Relaxed surfaces of CoMnO2 (I-42d)

Miller indices refer to the conventional cell with roughly a = 4.7 Å, c = 9.3 Å. A slab's termination, or an adsorbate's site, needn't be the most stable one. Unless it was free, the lattice is the bulk crystal's, which may come from another functional.

A (110) slab (6 Co, 6 Mn and 12 O atoms, net moment 16 μB), relaxed in r2SCAN+U:
24
Lattice="5.7229 0 0 -1.9975 5.363 0 0 0 22.5149" pbc="T T F"
O -0.948 4.628 7.218
Mn 2.818 0.03 7.265
O 2.939 1.952 7.284
Co 4.532 2.826 7.444
Mn 0.01 0.008 8.8
O -0.032 2.058 8.765
Co 1.861 2.638 8.781
O 1.842 4.624 8.836
O 2.784 1.954 10.412
Co 0.876 5.338 10.442
Mn 4.689 2.682 10.467
O -1.008 4.722 10.491
O 1.856 4.725 12.046
O -0.073 1.961 12.115
Mn 1.835 2.685 12.062
Co -1.984 5.343 12.094
Mn 2.866 0.011 13.732
Co 4.734 2.649 13.747
O -1.027 4.633 13.707
O 2.842 2.058 13.761
Co 1.708 2.852 15.084
O 0.111 1.976 15.229
Mn 5.674 0.057 15.271
O 1.903 4.661 15.332

A (110) slab with OH added as an adsorbate (6 Co, 1 H, 6 Mn and 13 O atoms, net moment 11 μB), relaxed in r2SCAN+U with the first 8 atoms held:
26
Lattice="5.7229 0 0 -1.9975 5.363 0 0 0 22.5149" pbc="T T F"
O 2.856 1.963 5.932
Mn 2.784 0.044 6
O -0.952 4.579 5.996
Co 4.477 2.779 6.228
O 0.006 2.053 7.536
Co 1.883 2.671 7.501
Mn 0.026 0.012 7.551
O 1.844 4.661 7.558
O 2.838 1.973 9.115
Mn -0.977 2.707 9.224
Co 0.887 5.357 9.176
O -1.001 4.751 9.273
Mn 1.912 2.673 10.78
O 1.867 4.715 10.769
Co 0.011 0.019 10.876
O -0.015 2 10.863
O 2.945 1.975 12.428
Co -0.938 2.68 12.503
O -1.088 4.701 12.546
Mn 0.872 5.307 12.473
Co 1.748 2.672 13.776
O 0.119 1.847 13.915
O 2.043 4.485 13.889
Mn 3.679 5.335 14.177
O -1.942 5.286 15.98
H 3.075 4.827 16.445

A (110) slab with OH added as an adsorbate (6 Co, 1 H, 6 Mn and 13 O atoms, net moment 11 μB), relaxed in r2SCAN+U with the first 8 atoms held:
26
Lattice="5.7229 0 0 -1.9975 5.363 0 0 0 22.5149" pbc="T T F"
O 2.856 1.963 5.932
Mn 2.784 0.044 6
O -0.952 4.579 5.996
Co 4.477 2.779 6.228
O 0.006 2.053 7.536
Co 1.883 2.671 7.501
Mn 0.026 0.012 7.551
O 1.844 4.661 7.558
O 2.833 1.97 9.116
Mn -0.981 2.7 9.227
Co 0.879 5.353 9.172
O -1.007 4.743 9.273
Mn 1.9 2.666 10.779
O 1.855 4.709 10.766
Co 0.002 0.005 10.875
O -0.025 1.988 10.869
O 2.927 1.974 12.432
Co -0.95 2.664 12.513
O -1.104 4.686 12.547
Mn 0.849 5.308 12.46
Co 1.722 2.67 13.776
O 0.101 1.828 13.93
O 2.015 4.484 13.876
Mn 3.662 5.312 14.184
O 3.739 5.198 15.984
H 2.92 4.979 16.44

A (110) slab with OH added as an adsorbate (6 Co, 1 H, 6 Mn and 13 O atoms, net moment 11 μB), relaxed in r2SCAN+U with the first 8 atoms held:
26
Lattice="5.7229 0 0 -1.9975 5.363 0 0 0 22.5149" pbc="T T F"
O 2.856 1.963 5.932
Mn 2.784 0.044 6
O -0.952 4.579 5.996
Co 4.477 2.779 6.228
O 0.006 2.053 7.536
Co 1.883 2.671 7.501
Mn 0.026 0.012 7.551
O 1.844 4.661 7.558
O 2.835 1.97 9.114
Mn -0.982 2.705 9.223
Co 0.881 5.354 9.174
O -1.007 4.748 9.276
Mn 1.901 2.667 10.776
O 1.856 4.71 10.769
Co 0 0.01 10.879
O -0.025 1.993 10.862
O 2.933 1.972 12.424
Co -0.949 2.673 12.502
Mn 0.851 5.305 12.467
O -1.108 4.694 12.555
Co 1.734 2.673 13.77
O 0.11 1.84 13.91
O 2.017 4.485 13.889
Mn 3.655 5.334 14.182
O 3.717 5.303 15.985
H 2.983 4.863 16.425

A (110) slab with O added as an adsorbate (6 Co, 6 Mn and 13 O atoms, net moment 10 μB), relaxed in r2SCAN+U with the first 8 atoms held:
25
Lattice="5.7229 0 0 -1.9975 5.363 0 0 0 22.5149" pbc="T T F"
O 2.856 1.963 5.932
Mn 2.784 0.044 6
O -0.952 4.579 5.996
Co 4.477 2.779 6.228
O 0.006 2.053 7.536
Co 1.883 2.671 7.501
Mn 0.026 0.012 7.551
O 1.844 4.661 7.558
O 2.8 1.98 9.164
Mn 4.722 2.685 9.214
O -0.976 4.721 9.212
Co 0.896 5.355 9.198
O -0.041 1.955 10.84
O 1.859 4.72 10.813
Co 3.722 5.355 10.765
Mn 1.886 2.665 10.864
O -0.913 4.577 12.219
Co 4.754 2.536 12.499
Mn 3.082 0.042 12.63
O 2.844 2.069 12.608
O 0.218 1.604 13.791
Co 1.558 2.988 13.944
O 2.523 4.644 13.916
Mn -1.462 5.145 13.882
O -0.046 4.416 14.531

A (110) slab with O added as an adsorbate (6 Co, 6 Mn and 13 O atoms, net moment 10 μB), relaxed in r2SCAN+U with the first 8 atoms held:
25
Lattice="5.7229 0 0 -1.9975 5.363 0 0 0 22.5149" pbc="T T F"
O 2.856 1.963 5.932
Mn 2.784 0.044 6
O -0.952 4.579 5.996
Co 4.477 2.779 6.228
O 0.006 2.053 7.536
Co 1.883 2.671 7.501
Mn 0.026 0.012 7.551
O 1.844 4.661 7.558
O 2.806 1.983 9.165
Mn -0.996 2.689 9.212
O -0.965 4.723 9.205
Co 0.905 5.358 9.203
O -0.025 1.959 10.831
O 1.87 4.726 10.823
Co -1.991 5.36 10.754
Mn 1.9 2.668 10.87
O -0.899 4.584 12.196
Co -0.943 2.546 12.487
O 2.874 2.074 12.607
Mn 3.13 0.048 12.655
O 0.252 1.609 13.777
Co 1.593 2.996 13.942
O 2.589 4.645 13.936
Mn -1.412 5.152 13.858
O 0.037 4.416 14.475

A (110) slab with O2H added as an adsorbate (6 Co, 1 H, 6 Mn and 14 O atoms, net moment 11 μB), relaxed in r2SCAN+U with the first 8 atoms held:
27
Lattice="5.7229 0 0 -1.9975 5.363 0 0 0 22.5149" pbc="T T F"
O 2.856 1.963 5.932
Mn 2.784 0.044 6
O -0.952 4.579 5.996
Co 4.477 2.779 6.228
O 0.006 2.053 7.536
Co 1.883 2.671 7.501
Mn 0.026 0.012 7.551
O 1.844 4.661 7.558
O 2.831 1.974 9.117
Mn -0.979 2.696 9.231
Co 0.877 5.358 9.168
O -1.005 4.74 9.272
Mn 1.89 2.686 10.769
O 1.86 4.725 10.758
O -0.027 1.978 10.875
Co -1.987 5.361 10.882
O 2.909 2.023 12.439
Mn 0.869 5.36 12.448
Co -0.938 2.637 12.534
O -1.062 4.658 12.53
Co 1.661 2.744 13.743
O 2.057 4.547 13.846
O 0.117 1.799 13.962
Mn 3.767 5.194 14.197
O -0.541 5.11 15.799
O 3.76 5.02 16.047
H 1.668 0.637 16.13

A (110) slab with O2H added as an adsorbate (6 Co, 1 H, 6 Mn and 14 O atoms, net moment 11 μB), relaxed in r2SCAN+U with the first 8 atoms held:
27
Lattice="5.7229 0 0 -1.9975 5.363 0 0 0 22.5149" pbc="T T F"
O 2.856 1.963 5.932
Mn 2.784 0.044 6
O -0.952 4.579 5.996
Co 4.477 2.779 6.228
O 0.006 2.053 7.536
Co 1.883 2.671 7.501
Mn 0.026 0.012 7.551
O 1.844 4.661 7.558
O 2.827 1.981 9.128
Mn -0.979 2.691 9.232
Co 0.88 5.362 9.169
O -0.998 4.733 9.258
Mn 1.882 2.707 10.772
O 1.865 4.742 10.758
O -0.024 1.972 10.884
Co -1.97 5.344 10.877
Mn 2.883 0.034 12.464
O 2.877 2.073 12.472
Co -0.957 2.669 12.486
O -1.006 4.663 12.481
Co 1.734 2.887 13.801
O 2.152 4.713 13.843
O 0.066 1.97 14.067
Mn -1.87 5.362 14.238
H -0.612 3.179 15.023
O -0.345 5.122 15.293
O -1.115 3.917 15.504

A (110) slab with O2H added as an adsorbate (6 Co, 1 H, 6 Mn and 14 O atoms, net moment 11 μB), relaxed in r2SCAN+U with the first 8 atoms held:
27
Lattice="5.7229 0 0 -1.9975 5.363 0 0 0 22.5149" pbc="T T F"
O 2.856 1.963 5.932
Mn 2.784 0.044 6
O -0.952 4.579 5.996
Co 4.477 2.779 6.228
O 0.006 2.053 7.536
Co 1.883 2.671 7.501
Mn 0.026 0.012 7.551
O 1.844 4.661 7.558
O 2.834 1.956 9.109
Mn -0.998 2.722 9.197
Co 0.88 5.342 9.183
O -1.02 4.766 9.298
O -0.008 2.03 10.806
Mn 1.949 2.601 10.834
O 1.853 4.654 10.773
Co 5.679 0.054 10.87
O 3.095 1.859 12.362
Co -0.894 2.789 12.432
Mn 0.786 5.194 12.434
O -1.215 4.782 12.637
O 0.394 2.017 13.665
Mn 5.338 0.386 13.925
Co 2.217 2.481 14.028
O 2.004 4.433 13.966
H 3.044 0.006 14.988
O 4.205 1.507 15.036
O 2.875 0.94 15.319

A (110) slab with OH added as an adsorbate (6 Co, 1 H, 6 Mn and 13 O atoms, net moment 11 μB), relaxed in r2SCAN+U with the first 8 atoms held:
26
Lattice="5.7229 0 0 -1.9975 5.363 0 0 0 22.5149" pbc="T T F"
O 2.856 1.963 5.932
Mn 2.784 0.044 6
O -0.952 4.579 5.996
Co 4.477 2.779 6.228
O 0.006 2.053 7.536
Co 1.883 2.671 7.501
Mn 0.026 0.012 7.551
O 1.844 4.661 7.558
O 2.823 1.961 9.124
Mn -0.997 2.703 9.201
O -0.979 4.739 9.237
Co 0.911 5.341 9.221
Co 0.023 0.008 10.82
O -0.035 1.986 10.829
Mn 1.883 2.682 10.771
O 1.867 4.725 10.859
O 2.86 2.002 12.429
Co 4.701 2.725 12.377
O -0.965 4.689 12.387
Mn 0.977 5.297 12.674
O 0.011 2.079 13.901
Co 1.787 2.583 13.96
Mn 0.152 0.077 14.064
O 2.244 4.318 14.078
O 2.065 0.724 14.733
H 2.689 0.441 15.405

A (110) slab with O2H added as an adsorbate (6 Co, 1 H, 6 Mn and 14 O atoms, net moment 15 μB), relaxed in r2SCAN+U with the first 8 atoms held:
27
Lattice="5.7229 0 0 -1.9975 5.363 0 0 0 22.5149" pbc="T T F"
O 2.856 1.963 5.932
Mn 2.784 0.044 6
O -0.952 4.579 5.996
Co 4.477 2.779 6.228
O 0.006 2.053 7.536
Co 1.883 2.671 7.501
Mn 0.026 0.012 7.551
O 1.844 4.661 7.558
O 2.822 1.973 9.134
Mn -0.988 2.701 9.222
Co 0.885 5.354 9.177
O -0.996 4.742 9.252
Mn 1.895 2.658 10.811
O 1.87 4.702 10.767
Co 0.014 0.012 10.85
O -0.038 1.995 10.867
Mn 0.873 5.317 12.439
O 2.891 2.022 12.514
Co -0.954 2.712 12.493
O -1.065 4.68 12.462
O 0.096 2.029 13.944
Co 1.844 2.598 14.032
O 1.88 4.493 14.049
Mn 5.681 0.048 14.16
H 0.663 4.992 14.891
O 1.83 0.119 15.248
O 2.346 1.458 15.355

A (110) slab with O2H added as an adsorbate (6 Co, 1 H, 6 Mn and 14 O atoms, net moment 11 μB), relaxed in r2SCAN+U with the first 8 atoms held:
27
Lattice="5.7229 0 0 -1.9975 5.363 0 0 0 22.5149" pbc="T T F"
O 2.856 1.963 5.932
Mn 2.784 0.044 6
O -0.952 4.579 5.996
Co 4.477 2.779 6.228
O 0.006 2.053 7.536
Co 1.883 2.671 7.501
Mn 0.026 0.012 7.551
O 1.844 4.661 7.558
O 2.822 1.985 9.14
Co 2.877 0.002 9.167
Mn -0.979 2.69 9.231
O -0.995 4.731 9.248
Mn 1.894 2.692 10.81
O 1.86 4.729 10.756
O -0.02 1.972 10.877
Co -1.978 5.344 10.855
Mn 2.835 0.008 12.423
O 2.877 2.041 12.5
Co -0.935 2.655 12.493
O -1.05 4.638 12.46
O 1.85 4.611 13.918
O 0.197 1.948 14.01
Co 1.89 2.781 14.005
Mn 3.68 5.341 14.157
H -0.821 2.917 14.981
O 4.174 3.535 15.282
O 3.048 2.636 15.465

A (110) slab with O2H added as an adsorbate (6 Co, 1 H, 6 Mn and 14 O atoms, net moment 11 μB), relaxed in r2SCAN+U with the first 8 atoms held:
27
Lattice="5.7229 0 0 -1.9975 5.363 0 0 0 22.5149" pbc="T T F"
O 2.856 1.963 5.932
Mn 2.784 0.044 6
O -0.952 4.579 5.996
Co 4.477 2.779 6.228
O 0.006 2.053 7.536
Co 1.883 2.671 7.501
Mn 0.026 0.012 7.551
O 1.844 4.661 7.558
O 2.814 1.975 9.14
Mn -0.997 2.698 9.208
Co 0.888 5.355 9.185
O -0.993 4.736 9.251
O -0.029 1.976 10.828
Mn 1.894 2.667 10.825
O 1.859 4.714 10.789
Co -1.985 5.358 10.844
Co -0.961 2.693 12.433
O 2.904 2.009 12.502
O -1.05 4.661 12.474
Mn 0.862 5.331 12.489
O 0.237 1.97 13.782
Mn 5.612 0.12 14.041
Co 1.892 2.724 14.016
O 1.928 4.552 13.993
O 2.446 2.047 15.645
O 3.894 2.03 15.702
H 4.034 2.148 16.652

A (110) slab with O2H added as an adsorbate (6 Co, 1 H, 6 Mn and 14 O atoms, net moment 15 μB), relaxed in r2SCAN+U with the first 8 atoms held:
27
Lattice="5.7229 0 0 -1.9975 5.363 0 0 0 22.5149" pbc="T T F"
O 2.856 1.963 5.932
Mn 2.784 0.044 6
O -0.952 4.579 5.996
Co 4.477 2.779 6.228
O 0.006 2.053 7.536
Co 1.883 2.671 7.501
Mn 0.026 0.012 7.551
O 1.844 4.661 7.558
O 2.819 1.976 9.138
Mn -0.99 2.699 9.218
O -0.992 4.738 9.248
Co 0.887 5.356 9.18
Mn 1.891 2.667 10.809
O 1.866 4.71 10.776
O -0.026 1.982 10.85
Co -1.976 5.356 10.854
O 2.904 2.001 12.474
Co -0.956 2.674 12.46
O -1.063 4.654 12.464
Mn 0.869 5.293 12.468
Co 1.777 2.495 13.933
O 0.028 1.947 13.953
O 1.863 4.368 14.015
Mn 3.635 5.334 14.163
H 0.553 4.873 14.962
O 2.376 1.374 15.23
O 1.773 0.055 15.3

A (110) slab with O2H added as an adsorbate (6 Co, 1 H, 6 Mn and 14 O atoms, net moment 11 μB), relaxed in r2SCAN+U with the first 8 atoms held:
27
Lattice="5.7229 0 0 -1.9975 5.363 0 0 0 22.5149" pbc="T T F"
O 2.856 1.963 5.932
Mn 2.784 0.044 6
O -0.952 4.579 5.996
Co 4.477 2.779 6.228
O 0.006 2.053 7.536
Co 1.883 2.671 7.501
Mn 0.026 0.012 7.551
O 1.844 4.661 7.558
O 2.818 1.973 9.137
Mn -0.995 2.705 9.212
O -0.989 4.744 9.25
Co 0.893 5.354 9.184
O -0.04 1.992 10.845
Mn 1.886 2.662 10.808
O 1.879 4.709 10.78
Co 0.03 0.009 10.856
O 2.876 2.025 12.493
Co -0.962 2.715 12.454
O -1.027 4.7 12.468
Mn 0.911 5.332 12.469
O 0.1 2.077 13.929
Co 1.881 2.675 14.02
O 1.98 4.529 14.049
Mn 0.021 0.13 14.152
H 0.723 5.106 14.998
O 1.906 0.259 15.276
O 2.454 1.595 15.413

A (110) slab (6 Co, 6 Mn and 12 O atoms, net moment 12 μB), relaxed in r2SCAN+U with the first 8 atoms held:
24
Lattice="5.7229 0 0 -1.9975 5.363 0 0 0 22.5149" pbc="T T F"
O 2.856 1.963 5.932
Mn 2.784 0.044 6
O -0.952 4.579 5.996
Co 4.477 2.779 6.228
O 0.006 2.053 7.536
Co 1.883 2.671 7.501
Mn 0.026 0.012 7.551
O 1.844 4.661 7.558
O 2.826 1.98 9.129
Co 2.888 0 9.175
Mn -0.98 2.692 9.233
O -0.987 4.735 9.249
Co 0.028 0.002 10.843
Mn 1.884 2.692 10.785
O 1.876 4.735 10.769
O -0.034 1.982 10.887
Mn 2.892 0.015 12.466
O 2.876 2.055 12.481
Co -0.971 2.681 12.515
O -1.014 4.67 12.463
Co 1.63 2.788 13.788
Mn 5.654 0.054 14.018
O 1.917 4.589 14.025
O 0.009 1.972 14.084
